Relaxed point defects in AgSiCuCdSe4 (I-4)

Each is one defect in a periodic cell, named by the atoms that it adds and removes. Nearby atoms may have rearranged, and its site needn't be the most stable one. Unless it was free, the lattice is the bulk crystal's, which may come from another functional.

Cu in place of one Si atom (Ag6Cd6Cu7Se24Si5, charge -3), relaxed in r2SCAN+rVV10:
48
Lattice="-8.8606 2.9535 -5.4096 -2.9535 8.8606 5.4096 2.9535 8.8606 -5.4096" pbc="T T T"
Ag -5.989 11.845 -10.654
Cu -5.804 8.787 -8.144
Cd -3.014 11.675 -8.115
Se -4.704 10.344 -6.796
Se -7.099 13.285 -6.827
Se -7.127 7.346 -6.722
Ag -3.056 8.853 -5.552
Si -0.07 11.832 -5.454
Ag -8.791 14.636 -5.495
Si -5.907 5.909 -5.413
Cu -5.902 11.834 -5.395
Si -5.893 17.636 -5.409
Ag -8.794 8.951 -5.328
Ag -2.941 14.707 -5.278
Se -1.508 10.62 -4.171
Se -7.318 4.724 -4.068
Se -4.508 7.152 -4.081
Se -7.285 16.394 -4.107
Se 1.397 7.087 -3.975
Se -7.387 10.62 -4.023
Se -4.403 13.025 -4.029
Cu -8.964 5.976 -2.796
Cu -2.951 5.936 -2.726
Cd -6.027 8.918 -2.735
Cd 0.016 9.026 -2.692
Cd -5.771 14.695 -2.724
Cd 0.006 14.743 -2.672
Cu -8.919 11.69 -2.621
Cu -2.908 11.886 -2.644
Se -4.202 4.37 -1.411
Se -1.708 7.46 -1.351
Se -7.685 13.361 -1.364
Se -1.731 1.542 -1.313
Se -7.641 7.362 -1.317
Se -4.129 10.254 -1.345
Se -4.132 16.224 -1.26
Se -10.161 10.25 -1.17
Se -1.674 13.337 -1.204
Ag -5.889 11.838 -0.125
Si -2.927 8.854 -0.009
Si -2.923 14.79 0.033
Se -1.576 4.247 1.192
Se -7.38 10.06 1.229
Se -4.354 7.633 1.314
Se -4.394 13.542 1.29
Se -1.52 10.051 1.359
Cu -5.897 8.867 2.692
Cd -2.935 11.828 2.703

Cu in place of one Si atom (Ag6Cd6Cu7Se24Si5, charge -2, atomic moments summing to 0.8 μB), relaxed in r2SCAN+rVV10:
48
Lattice="-8.8606 2.9535 -5.4096 -2.9535 8.8606 5.4096 2.9535 8.8606 -5.4096" pbc="T T T"
Cu -5.82 8.795 -8.153
Cd -2.999 11.718 -8.127
Se -4.722 10.37 -6.827
Se -7.078 13.259 -6.825
Se -7.132 7.353 -6.718
Ag -3.062 8.886 -5.523
Ag -8.781 14.636 -5.461
Si -5.903 5.917 -5.421
Cu -5.895 11.819 -5.38
Si -5.897 17.651 -5.401
Ag -8.825 8.936 -5.334
Ag 2.877 8.895 -5.267
Ag -2.931 14.728 -5.309
Se -1.486 10.603 -4.156
Se -7.317 4.728 -4.083
Se -4.507 7.165 -4.089
Se -7.29 16.398 -4.096
Se 1.4 7.085 -4.007
Se -7.404 10.599 -4.024
Se -4.396 13.056 -4.039
Cu -8.944 5.954 -2.778
Cu -2.958 5.94 -2.736
Cd -6.02 8.911 -2.719
Cd 0.021 8.974 -2.688
Cu -2.909 11.867 -2.675
Cd -5.787 14.698 -2.691
Cd 0.005 14.759 -2.677
Cu -8.92 11.694 -2.623
Se -4.191 4.376 -1.394
Se -7.683 13.354 -1.355
Se -1.729 1.54 -1.317
Se -7.643 7.373 -1.307
Se -1.716 7.448 -1.347
Se -4.132 10.256 -1.349
Se -4.143 16.229 -1.261
Se -10.158 10.255 -1.175
Se -1.678 13.323 -1.231
Ag -5.892 11.823 -0.112
Si -3.007 2.966 -0.044
Si -2.928 8.856 -0.01
Si -2.932 14.777 0.019
Se -1.569 4.22 1.231
Se -4.356 7.642 1.312
Se -7.391 10.064 1.251
Se -4.398 13.541 1.285
Se -1.513 10.052 1.353
Cu -5.898 8.864 2.694
Cd -2.935 11.833 2.701

Cd in place of one Se atom (Ag6Cd7Cu6Se23Si6, charge +2), relaxed in r2SCAN+rVV10:
48
Lattice="-8.8606 2.9535 -5.4096 -2.9535 8.8606 5.4096 2.9535 8.8606 -5.4096" pbc="T T T"
Cu -5.897 8.82 -8.191
Cd -2.744 11.476 -7.706
Cu -6.458 15.139 -7.62
Se -7.008 12.989 -7.013
Se -7.144 7.367 -6.76
Se -4.723 10.244 -6.665
Ag -8.609 14.677 -5.726
Ag -8.751 8.993 -5.464
Si -5.989 5.922 -5.414
Ag -2.863 8.764 -5.42
Si -5.851 11.788 -5.392
Se -7.359 16.478 -4.169
Cd -8.012 4.886 -4.07
Se -4.536 7.113 -4.103
Se 1.352 7.06 -4.058
Se -7.351 10.703 -4.065
Se -1.439 10.66 -4.141
Se -4.48 13.106 -4.144
Cu -2.971 5.9 -2.797
Cd -0.206 8.776 -2.814
Cd -5.915 8.906 -2.761
Cu -8.945 11.918 -2.723
Cu -2.984 11.871 -2.75
Cd -5.959 14.78 -2.681
Se -4.167 10.308 -1.382
Se -1.687 13.312 -1.354
Se -4.121 16.175 -1.38
Se -1.637 1.657 -1.332
Se -4.141 4.427 -1.31
Se -1.791 7.378 -1.319
Se -7.636 7.496 -1.288
Se -10.055 10.387 -1.262
Se -7.712 13.362 -1.298
Ag -0.29 17.509 -0.212
Si -2.942 8.904 -0.058
Ag -5.923 11.826 -0.101
Si -2.957 14.71 -0.06
Si -2.919 3.01 0.021
Ag -5.852 5.984 0.029
Si -8.862 8.912 0.043
Se -1.437 10.153 1.147
Se -4.421 13.528 1.226
Se -1.466 4.291 1.28
Se -4.356 7.731 1.318
Se -7.383 10.119 1.311
Cd -2.854 11.872 2.529
Cd -2.953 6.011 2.752
Cu -5.843 8.945 2.757

Cd in place of one Se atom (Ag6Cd7Cu6Se23Si6, charge -2), loosely relaxed in r2SCAN+rVV10:
48
Lattice="-8.8606 2.9535 -5.4096 -2.9535 8.8606 5.4096 2.9535 8.8606 -5.4096" pbc="T T T"
Cd -4.114 11.386 -8.535
Cu -5.845 9.107 -8.19
Cu -6.035 14.7 -7.484
Se -7.087 7.497 -6.925
Ag -3.652 13.664 -6.638
Se -7.334 13.052 -6.426
Se -4.738 10.153 -6.306
Si -5.868 6.078 -5.55
Ag -8.801 8.794 -5.351
Ag -2.535 8.862 -5.315
Ag -8.872 14.971 -5.338
Ag -8.662 3.116 -5.224
Si -5.984 11.677 -5.187
Se -4.272 7.223 -4.227
Se 1.401 7.188 -4.212
Se -4.451 12.997 -4.111
Se -7.295 16.664 -4.101
Se -1.265 10.68 -4.007
Se -7.383 10.483 -3.851
Cd -7.315 5.08 -3.839
Cd -5.81 14.879 -2.85
Cu -3.009 5.879 -2.694
Cd -5.805 8.67 -2.666
Cd -0.025 8.765 -2.693
Cu -2.946 11.808 -2.682
Cu -8.865 11.922 -2.651
Se -4.035 16.221 -1.459
Se -4.043 4.173 -1.395
Se -1.679 13.388 -1.4
Se -7.545 13.503 -1.445
Se -1.533 1.455 -1.26
Se -1.733 7.372 -1.268
Se -4.17 10.291 -1.292
Se -10.11 10.366 -1.344
Se -7.594 7.522 -1.098
Si -2.949 14.757 -0.066
Si -2.774 2.964 0.005
Si -2.957 8.847 0.016
Si -8.78 9.077 0.048
Ag -6.049 11.796 0.012
Se -4.443 7.569 1.154
Se -4.405 13.55 1.227
Se -1.522 10.115 1.286
Se -1.303 4.038 1.478
Se -7.553 10.301 1.569
Cd -2.862 5.958 2.558
Cu -5.744 8.998 2.576
Cd -2.943 11.872 2.678

Cd in place of one Se atom (Ag6Cd7Cu6Se23Si6, charge +1, atomic moments summing to 0.6 μB), relaxed in r2SCAN+rVV10:
48
Lattice="-8.8606 2.9535 -5.4096 -2.9535 8.8606 5.4096 2.9535 8.8606 -5.4096" pbc="T T T"
Cu -5.859 8.971 -8.176
Cd -3.136 11.772 -8.096
Cu -6.366 15.019 -7.727
Se -7.128 7.437 -6.865
Se -7.164 13.062 -6.788
Se -4.681 10.285 -6.588
Si -5.96 6.027 -5.49
Ag -8.771 8.938 -5.473
Ag -8.747 14.753 -5.536
Ag -2.792 8.813 -5.39
Si -5.9 11.772 -5.359
Se 1.341 7.102 -4.075
Se -4.477 7.173 -4.148
Se -1.424 10.665 -4.091
Se -4.493 13.082 -4.128
Se -7.355 16.539 -4.137
Cd -7.735 4.763 -4.011
Se -7.366 10.632 -4.034
Cu -3.001 5.91 -2.775
Cd -0.169 8.794 -2.754
Cd -5.899 8.862 -2.732
Cu -8.881 11.939 -2.726
Cu -2.998 11.879 -2.717
Cd -5.924 14.812 -2.72
Se -4.149 4.29 -1.419
Se -4.108 16.204 -1.399
Se -1.605 1.563 -1.294
Se -7.622 7.427 -1.282
Se -1.799 7.376 -1.303
Se -10.009 10.34 -1.325
Se -4.179 10.306 -1.348
Se -1.693 13.342 -1.35
Se -7.666 13.416 -1.327
Ag -5.797 5.841 -0.051
Ag -5.974 11.796 -0.064
Si -2.967 14.739 -0.062
Ag -0.115 17.499 -0.122
Si -2.929 2.947 -0.019
Si -8.833 8.892 0.024
Si -2.972 8.876 -0.035
Se -1.463 4.225 1.248
Se -1.521 10.119 1.232
Se -4.441 13.551 1.214
Se -4.397 7.657 1.287
Se -7.448 10.129 1.36
Cd -2.93 11.886 2.58
Cd -2.923 5.969 2.7
Cu -5.823 8.955 2.7

Cd in place of one Se atom (Ag6Cd7Cu6Se23Si6, charge -1, atomic moments summing to 0.6 μB), loosely relaxed in r2SCAN+rVV10:
48
Lattice="-8.8606 2.9535 -5.4096 -2.9535 8.8606 5.4096 2.9535 8.8606 -5.4096" pbc="T T T"
Cd -3.954 11.381 -8.534
Cu -5.797 9.119 -8.228
Cu -6.11 14.814 -7.523
Se -7.06 7.522 -6.945
Ag -3.647 13.635 -6.651
Se -7.292 13.06 -6.509
Se -4.724 10.164 -6.34
Si -5.88 6.139 -5.517
Ag -8.776 8.804 -5.393
Ag -2.559 8.838 -5.312
Ag -8.886 14.879 -5.347
Ag -8.676 2.992 -5.21
Si -5.976 11.693 -5.22
Se -4.295 7.23 -4.167
Se 1.375 7.182 -4.171
Se -4.467 13.026 -4.129
Se -7.298 16.604 -4.126
Se -1.314 10.696 -4.024
Cd -7.415 5.048 -3.912
Se -7.399 10.517 -3.89
Cd -5.845 14.843 -2.789
Cd -5.785 8.78 -2.676
Cd -0.086 8.783 -2.702
Cu -2.955 11.857 -2.685
Cu -2.997 5.893 -2.647
Cu -8.853 11.927 -2.638
Se -4.053 4.116 -1.475
Se -1.661 13.39 -1.377
Se -7.585 13.495 -1.367
Se -4.041 16.211 -1.447
Se -10.046 10.332 -1.317
Se -4.151 10.335 -1.268
Se -1.508 1.475 -1.214
Se -1.744 7.387 -1.238
Se -7.521 7.468 -1.144
Si -2.946 14.753 -0.062
Si -2.812 2.956 0.002
Si -2.968 8.861 0.041
Si -8.763 8.972 0.033
Ag -6.029 11.815 0.03
Se -4.458 7.576 1.168
Se -4.404 13.575 1.248
Se -1.53 10.11 1.327
Se -1.344 4.097 1.429
Se -7.511 10.212 1.508
Cd -2.888 5.996 2.595
Cu -5.716 8.981 2.646
Cd -2.942 11.896 2.689

Cd in place of one Ag atom (Ag5Cd7Cu6Se24Si6, charge +1), relaxed in r2SCAN+rVV10:
48
Lattice="-8.8606 2.9535 -5.4096 -2.9535 8.8606 5.4096 2.9535 8.8606 -5.4096" pbc="T T T"
Cu -5.894 8.858 -8.115
Cu -5.908 14.751 -8.109
Cd -2.919 11.775 -8.049
Se -7.128 7.335 -6.724
Se -4.696 10.377 -6.716
Se -7.119 13.238 -6.716
Si -5.902 5.899 -5.443
Ag -2.978 8.835 -5.395
Si -5.911 11.806 -5.403
Si 0.006 11.806 -5.395
Ag -2.966 14.757 -5.427
Si -5.909 17.704 -5.393
Se -7.319 4.665 -4.072
Se -4.508 7.104 -4.085
Se 1.412 7.137 -4.068
Se -7.345 10.594 -4.094
Se -1.435 10.585 -4.114
Se -4.474 13.03 -4.101
Se -7.347 16.498 -4.097
Cu -2.955 5.912 -2.723
Cd -5.903 8.874 -2.696
Cu -8.855 11.826 -2.712
Cu -2.943 11.822 -2.72
Cd -5.899 14.761 -2.712
Cd -0.037 8.892 -2.649
Se -1.713 1.533 -1.357
Se -4.136 4.373 -1.314
Se -7.658 7.444 -1.325
Se -1.745 7.415 -1.316
Se -10.091 10.275 -1.34
Se -4.155 10.294 -1.324
Se -7.635 13.331 -1.319
Se -1.726 13.337 -1.318
Se -4.173 16.211 -1.322
Ag -0.003 5.912 0.007
Si -2.962 8.851 -0.016
Ag -5.887 11.817 -0.005
Ag -0.006 11.801 0.009
Si -2.96 14.77 -0.042
Cd -0.003 17.716 0.001
Se -1.504 4.153 1.314
Se -4.4 7.636 1.292
Se -7.432 10.087 1.302
Se -1.529 10.059 1.309
Se -4.377 13.574 1.295
Cd -2.917 11.848 2.64
Cd -2.981 5.879 2.652
Cu -5.912 8.855 2.683

Cd in place of one Si atom (Ag6Cd7Cu6Se24Si5, charge -2), loosely relaxed in r2SCAN+rVV10:
48
Lattice="-8.8606 2.9535 -5.4096 -2.9535 8.8606 5.4096 2.9535 8.8606 -5.4096" pbc="T T T"
Cu -5.859 8.757 -8.198
Se -7.251 13.392 -6.965
Se -4.553 10.218 -6.919
Se -7.12 7.33 -6.746
Si -5.916 5.907 -5.417
Ag -3.012 8.797 -5.449
Ag -8.819 8.9 -5.444
Cd -5.906 11.827 -5.401
Ag -8.835 14.625 -5.387
Si -5.898 17.632 -5.411
Ag 2.839 8.911 -5.262
Se -1.525 10.637 -4.188
Se -7.34 4.725 -4.086
Se -4.513 7.131 -4.073
Se -7.287 16.379 -4.114
Se 1.396 7.097 -3.991
Se -7.514 10.462 -3.897
Se -4.277 13.169 -3.9
Cd -5.912 2.862 -2.792
Cu -8.937 6.027 -2.85
Cd -0.057 8.967 -2.764
Cu -2.946 5.93 -2.724
Cd -5.96 8.866 -2.654
Cd 0.018 14.755 -2.673
Cu -8.959 11.731 -2.556
Cu -2.831 11.87 -2.59
Cd -5.809 14.762 -2.645
Se -4.209 4.377 -1.423
Se -1.721 7.458 -1.35
Se -1.748 1.549 -1.32
Se -7.652 7.346 -1.313
Se -4.103 10.271 -1.335
Se -7.674 13.358 -1.343
Se -1.627 13.349 -1.177
Se -4.105 16.24 -1.246
Se -10.179 10.251 -1.14
Si -3.03 2.978 -0.057
Ag -5.876 11.837 -0.112
Si -2.925 8.853 0.005
Si -2.917 14.781 0.028
Ag -5.839 5.902 0.053
Se -1.598 4.266 1.17
Se -7.361 10.042 1.205
Se -4.346 7.644 1.328
Se -4.396 13.55 1.286
Se -1.53 10.042 1.385
Cu -5.898 8.872 2.689
Cd -2.961 11.83 2.701

Cd in place of one Si atom (Ag6Cd7Cu6Se24Si5, charge -1, atomic moments summing to 0.8 μB), loosely relaxed in r2SCAN+rVV10:
48
Lattice="-8.8606 2.9535 -5.4096 -2.9535 8.8606 5.4096 2.9535 8.8606 -5.4096" pbc="T T T"
Cu -5.857 8.754 -8.202
Se -7.244 13.396 -6.953
Se -4.555 10.22 -6.925
Se -7.128 7.338 -6.738
Ag -3.003 8.806 -5.457
Si -5.915 5.913 -5.419
Ag -8.839 8.894 -5.438
Cd -5.899 11.817 -5.373
Ag -8.842 14.647 -5.388
Si -5.896 17.642 -5.4
Ag 2.851 8.911 -5.281
Se -1.526 10.632 -4.183
Se -7.339 4.725 -4.092
Se -4.509 7.145 -4.084
Se -7.279 16.373 -4.108
Se 1.404 7.099 -4.006
Se -7.524 10.451 -3.895
Se -4.267 13.188 -3.897
Cd -5.901 2.872 -2.795
Cu -8.937 6.016 -2.845
Cd -0.054 8.949 -2.752
Cu -2.957 5.935 -2.732
Cd -5.961 8.854 -2.647
Cu -8.962 11.728 -2.562
Cu -2.836 11.864 -2.605
Cd -5.818 14.76 -2.61
Se -4.209 4.383 -1.411
Se -1.746 1.542 -1.324
Se -7.659 7.344 -1.308
Se -1.723 7.447 -1.35
Se -4.11 10.266 -1.337
Se -7.679 13.352 -1.335
Se -4.101 16.24 -1.251
Se -1.637 13.355 -1.202
Se -10.172 10.25 -1.144
Si -3.022 2.97 -0.065
Ag -5.877 11.83 -0.111
Ag -5.848 5.914 0.034
Si -2.917 8.855 0.007
Si -2.926 14.777 0.032
Se -1.597 4.248 1.185
Se -7.358 10.044 1.213
Se -4.348 7.65 1.318
Se -4.4 13.548 1.286
Se -1.519 10.051 1.381
Cd -2.932 5.911 2.727
Cu -5.894 8.866 2.684
Cd -2.963 11.833 2.703

Si in place of one Se atom (Ag6Cd6Cu6Se23Si7, charge -2), relaxed in r2SCAN+rVV10:
48
Lattice="-8.8606 2.9535 -5.4096 -2.9535 8.8606 5.4096 2.9535 8.8606 -5.4096" pbc="T T T"
Cu -5.859 8.97 -8.146
Cu -5.931 14.72 -8.103
Se -7.023 7.385 -6.795
Se -4.622 10.438 -6.729
Se -7.173 13.238 -6.63
Ag -8.816 8.762 -5.435
Ag -2.944 8.88 -5.389
Si -5.897 11.77 -5.413
Ag -8.687 3.047 -5.311
Si -6.028 5.814 -5.341
Se -4.428 7.107 -4.162
Se 1.447 7.157 -4.166
Si -7.53 4.758 -4.073
Se -7.316 10.545 -4.088
Se -1.415 10.591 -4.075
Se -4.483 13.021 -4.09
Se -7.32 16.535 -4.108
Cd -6.016 3.15 -2.993
Cu -2.971 5.896 -2.702
Cd -5.878 8.746 -2.74
Cd 0.044 8.851 -2.701
Cu -8.812 11.813 -2.7
Cu -2.977 11.785 -2.695
Cd -5.916 14.775 -2.712
Se -1.753 1.515 -1.304
Se -4.174 4.328 -1.339
Se -7.672 7.403 -1.33
Se -1.713 7.417 -1.305
Se -10.057 10.264 -1.346
Se -4.195 10.253 -1.302
Se -1.746 13.326 -1.316
Se -7.621 13.366 -1.338
Se -4.158 16.177 -1.315
Ag -5.91 5.863 -0.08
Si -2.958 2.963 -0.008
Si -2.944 8.848 0
Si -8.817 8.874 -0.008
Ag -5.971 11.804 0.004
Si -2.963 14.746 0.014
Ag -0.044 11.838 0.082
Se -1.556 4.174 1.349
Se -4.399 7.622 1.278
Se -4.375 13.512 1.326
Se -7.432 10.062 1.371
Se -1.556 10.058 1.364
Cd -2.965 5.917 2.703
Cu -5.881 8.844 2.707
Cd -2.924 11.836 2.837

Si in place of one Se atom (Ag6Cd6Cu6Se23Si7, charge -1, atomic moments summing to 0.6 μB), relaxed in r2SCAN+rVV10:
48
Lattice="-8.8606 2.9535 -5.4096 -2.9535 8.8606 5.4096 2.9535 8.8606 -5.4096" pbc="T T T"
Ag -5.794 11.891 -10.624
Cu -5.847 8.964 -8.155
Cu -5.971 14.724 -8.184
Se -7.03 7.379 -6.807
Se -4.628 10.412 -6.713
Se -7.163 13.233 -6.661
Si -5.958 5.871 -5.387
Ag -8.806 8.758 -5.433
Ag -2.94 8.857 -5.394
Si -5.895 11.783 -5.418
Si -0.016 11.821 -5.412
Si -7.449 4.791 -4.057
Se -4.446 7.111 -4.114
Se 1.409 7.139 -4.113
Se -7.327 10.562 -4.1
Se -1.423 10.588 -4.082
Se -4.472 13.032 -4.109
Se -7.328 16.518 -4.114
Cd -6.036 3.028 -3.013
Cu -2.978 5.881 -2.679
Cd -5.888 8.803 -2.717
Cd -0.004 8.852 -2.671
Cu -8.808 11.812 -2.699
Cu -2.962 11.809 -2.708
Cd -5.896 14.778 -2.727
Cd -0.021 14.834 -2.649
Se -4.197 4.27 -1.389
Se -7.687 7.395 -1.367
Se -1.683 1.52 -1.255
Se -1.73 7.397 -1.29
Se -10.055 10.322 -1.277
Se -4.176 10.274 -1.307
Se -1.739 13.333 -1.304
Se -7.606 13.37 -1.343
Se -4.152 16.188 -1.32
Ag -5.89 5.856 -0.102
Si -8.826 8.848 -0.008
Si -2.952 8.846 -0.001
Ag -5.967 11.794 0.004
Si -2.973 14.748 0.009
Ag -0.038 11.808 0.067
Se -1.604 4.222 1.341
Se -4.41 7.614 1.267
Se -7.407 10.019 1.35
Se -4.398 13.524 1.315
Se -1.554 10.048 1.364
Cu -5.831 8.859 2.744
Cd -2.928 11.854 2.765

Si in place of one Ag atom (Ag5Cd6Cu6Se24Si7, charge +3), relaxed in r2SCAN+rVV10:
48
Lattice="-8.8606 2.9535 -5.4096 -2.9535 8.8606 5.4096 2.9535 8.8606 -5.4096" pbc="T T T"
Cu -5.923 8.959 -8.094
Cu -5.918 14.716 -8.095
Cd -2.976 11.669 -7.971
Se -7.171 7.342 -6.763
Se -7.106 13.252 -6.652
Se -4.709 10.32 -6.57
Si -5.953 5.867 -5.534
Ag -8.84 14.801 -5.381
Ag -3.067 8.664 -5.268
Si 0.028 11.749 -5.316
Si -5.931 11.811 -5.33
Si -5.916 17.721 -5.289
Se -7.496 4.488 -4.159
Se 1.588 7.34 -4.168
Se -1.46 10.539 -4.112
Se -4.441 13.07 -4.117
Se -4.695 6.959 -3.981
Se -7.407 10.614 -4.041
Se -7.374 16.537 -4.024
Cu -2.974 5.889 -2.737
Cd -5.921 8.935 -2.674
Cu -2.931 11.843 -2.733
Cd -5.874 14.772 -2.711
Cd -0.008 8.952 -2.595
Cu -8.932 11.842 -2.648
Se -4.037 4.234 -1.371
Se -1.732 7.404 -1.384
Se -1.67 13.362 -1.351
Se -1.517 1.352 -1.281
Se -7.75 7.535 -1.347
Se -4.148 10.335 -1.344
Se -7.616 13.311 -1.321
Se -4.174 16.267 -1.314
Se -10.265 10.42 -1.228
Ag -5.929 5.847 -0.187
Si -2.947 8.853 -0.09
Si -2.903 14.817 -0.134
Ag -0.009 5.94 -0.004
Si -11.801 11.813 -0.015
Ag -5.799 11.889 0.038
Se -4.435 7.606 1.137
Se -1.502 10.038 1.235
Se -1.477 4.152 1.322
Se -7.386 10.124 1.316
Se -4.259 13.691 1.32
Cd -3.013 5.925 2.548
Cd -2.867 11.815 2.544
Cu -5.825 8.816 2.656

Si in place of one Ag atom (Ag5Cd6Cu6Se24Si7, charge +1), relaxed in r2SCAN+rVV10:
48
Lattice="-8.8606 2.9535 -5.4096 -2.9535 8.8606 5.4096 2.9535 8.8606 -5.4096" pbc="T T T"
Cu -5.877 8.958 -8.179
Cd -3.008 11.753 -8.157
Cu -5.941 14.682 -8.19
Se -7.124 7.354 -6.805
Se -4.692 10.38 -6.671
Se -7.127 13.247 -6.684
Si -5.981 5.862 -5.503
Ag -2.992 8.805 -5.366
Si -5.924 11.811 -5.369
Si -0.138 11.933 -5.369
Ag -2.964 14.739 -5.375
Ag -8.846 14.763 -5.347
Si -5.76 17.56 -5.345
Se -7.526 4.506 -4.29
Se 1.591 7.326 -4.226
Se -4.607 7.049 -4.104
Se -7.372 10.579 -4.088
Se -1.499 10.628 -4.076
Se -4.497 13.018 -4.038
Se -7.291 16.467 -4.043
Cu -2.981 5.946 -2.74
Cd -5.906 8.883 -2.69
Cd 0.014 8.927 -2.712
Cu -8.907 11.777 -2.66
Cu -2.977 11.824 -2.631
Cd -5.894 14.738 -2.624
Se -4.261 4.428 -1.378
Se -7.59 7.317 -1.365
Se -1.723 7.446 -1.362
Se -4.179 10.276 -1.262
Se -7.645 13.28 -1.288
Se -1.699 13.345 -1.287
Se -4.143 16.233 -1.303
Se -1.808 1.673 -1.248
Se -9.942 10.167 -1.194
Ag -0.006 5.897 -0.035
Si -2.937 8.835 0.005
Si -2.886 14.827 -0.038
Ag -5.867 11.828 0.08
Se -1.559 4.209 1.321
Se -4.351 7.608 1.326
Se -1.524 10.063 1.342
Se -4.315 13.663 1.324
Se -7.362 10.021 1.367
Cd -2.97 11.83 2.655
Cd -2.912 5.932 2.764
Cu -5.78 8.866 2.77
Si -2.967 8.847 4.868

Si in place of one Ag atom (Ag5Cd6Cu6Se24Si7, charge +2, atomic moments summing to 0.6 μB), relaxed in r2SCAN+rVV10:
48
Lattice="-8.8606 2.9535 -5.4096 -2.9535 8.8606 5.4096 2.9535 8.8606 -5.4096" pbc="T T T"
Cu -5.885 8.946 -8.15
Cu -5.939 14.677 -8.155
Cd -2.991 11.699 -8.057
Se -7.146 7.346 -6.79
Se -7.125 13.251 -6.656
Se -4.704 10.342 -6.617
Si -5.971 5.863 -5.518
Si -0.06 11.852 -5.351
Ag -8.859 14.79 -5.354
Ag -3.032 8.717 -5.308
Si -5.927 11.811 -5.347
Si -5.831 17.631 -5.329
Se -7.506 4.487 -4.222
Se 1.596 7.336 -4.187
Se -7.384 10.586 -4.071
Se -1.476 10.577 -4.113
Se -4.473 13.047 -4.071
Se -4.654 7.002 -4.04
Se -7.315 16.489 -4.038
Cu -2.969 5.923 -2.735
Cd -5.91 8.912 -2.675
Cd 0 8.95 -2.653
Cu -8.916 11.787 -2.663
Cu -2.93 11.839 -2.708
Cd -5.887 14.749 -2.649
Se -4.164 4.348 -1.373
Se -7.664 7.401 -1.364
Se -1.726 7.433 -1.368
Se -1.693 1.55 -1.257
Se -4.15 10.318 -1.314
Se -7.645 13.286 -1.306
Se -1.681 13.359 -1.325
Se -4.156 16.252 -1.304
Se -10.079 10.258 -1.215
Ag -5.922 5.861 -0.078
Si -2.884 14.829 -0.084
Ag -0.009 5.914 -0.026
Si -2.95 8.849 -0.037
Ag -5.826 11.867 0.045
Se -1.518 4.181 1.318
Se -4.404 7.628 1.254
Se -1.52 10.048 1.3
Se -7.373 10.081 1.325
Se -4.285 13.684 1.32
Cd -2.959 5.937 2.648
Cd -2.932 11.821 2.605
Cu -5.827 8.874 2.725
Si -2.946 8.854 5.157

Si in place of one Cu atom (Ag6Cd6Cu5Se24Si7, charge +3), loosely relaxed in r2SCAN+rVV10:
48
Lattice="-8.8606 2.9535 -5.4096 -2.9535 8.8606 5.4096 2.9535 8.8606 -5.4096" pbc="T T T"
Ag -5.915 11.781 -10.792
Cu -5.926 8.831 -8.109
Si -5.913 14.765 -8.1
Cd -2.794 11.679 -7.968
Se -7.136 13.299 -6.782
Se -7.19 7.368 -6.704
Se -4.691 10.367 -6.734
Si -5.916 6.019 -5.419
Ag -2.95 8.827 -5.402
Ag -8.837 8.922 -5.374
Si 0.025 11.668 -5.449
Si -5.782 11.843 -5.398
Si -6.032 17.709 -5.365
Se -7.346 10.732 -4.158
Se 1.442 7.098 -4.094
Se -1.457 10.612 -4.103
Se -4.46 13.117 -4.078
Se -7.371 16.437 -4.059
Se -7.373 4.688 -3.988
Se -4.476 7.11 -4.043
Cd -5.84 8.993 -2.867
Cd -0.096 8.781 -2.839
Cu -2.897 5.912 -2.699
Cu -2.982 11.834 -2.715
Cu -8.877 11.86 -2.718
Cd -5.945 14.737 -2.567
Cd -0.093 14.892 -2.593
Se -1.674 1.462 -1.353
Se -7.646 7.408 -1.399
Se -4.049 4.369 -1.275
Se -1.712 7.42 -1.296
Se -10.064 10.314 -1.317
Se -4.18 10.305 -1.328
Se -1.746 13.33 -1.336
Se -4.163 16.202 -1.31
Se -7.748 13.322 -1.219
Ag -5.868 5.867 -0.04
Si -2.966 8.859 -0.035
Ag -5.909 11.826 0.003
Ag -0.071 11.834 0.023
Si -2.961 14.757 -0.012
Se -4.416 7.629 1.25
Se -7.415 10.005 1.239
Se -1.533 10.069 1.288
Se -4.396 13.549 1.288
Se -1.465 4.154 1.382
Cd -2.95 11.825 2.636
Cu -5.904 8.837 2.686

Si in place of one Cd atom (Ag6Cd5Cu6Se24Si7, charge +2), relaxed in r2SCAN+rVV10:
48
Lattice="-8.8606 2.9535 -5.4096 -2.9535 8.8606 5.4096 2.9535 8.8606 -5.4096" pbc="T T T"
Cu -5.912 8.867 -8.121
Se -7.156 7.354 -6.766
Se -7.156 13.288 -6.756
Se -4.71 10.469 -6.722
Ag -2.94 8.866 -5.497
Si -5.872 6.031 -5.446
Si -6.027 11.83 -5.431
Si -0.061 11.801 -5.404
Ag -8.831 14.754 -5.297
Ag -2.935 14.764 -5.327
Se -7.258 4.685 -4.227
Se 1.377 7.128 -4.141
Se -4.418 7.161 -4.115
Se -7.348 10.55 -4.1
Se -1.546 10.619 -4.112
Se -4.644 13.189 -3.952
Se -7.16 16.382 -3.92
Cu -8.806 5.852 -2.78
Cd -5.897 3.001 -2.709
Cu -2.953 5.908 -2.686
Cd -5.853 8.864 -2.682
Cd -0.064 8.894 -2.717
Cu -8.792 11.805 -2.681
Cu -2.98 11.916 -2.674
Si -5.9 14.764 -2.715
Cu -3.048 17.678 -2.707
Se -7.471 13.5 -1.483
Se -4.315 16.006 -1.461
Se -1.835 1.463 -1.285
Se -4.199 4.412 -1.291
Se -7.592 7.372 -1.345
Se -1.738 7.434 -1.302
Se -4.144 10.299 -1.296
Se -1.647 13.32 -1.291
Se -10.017 10.254 -1.249
Ag -5.904 11.828 -0.054
Ag -0.052 5.875 0.009
Si -8.725 8.829 -0.018
Si -2.945 8.856 0.025
Si -2.953 14.638 0.016
Se -1.536 4.111 1.314
Se -7.398 10.119 1.308
Se -4.408 13.506 1.342
Se -4.373 7.652 1.362
Se -1.519 10.059 1.378
Cd -2.882 5.923 2.68
Cd -3.017 11.731 2.757
Ag -2.97 8.859 5.388
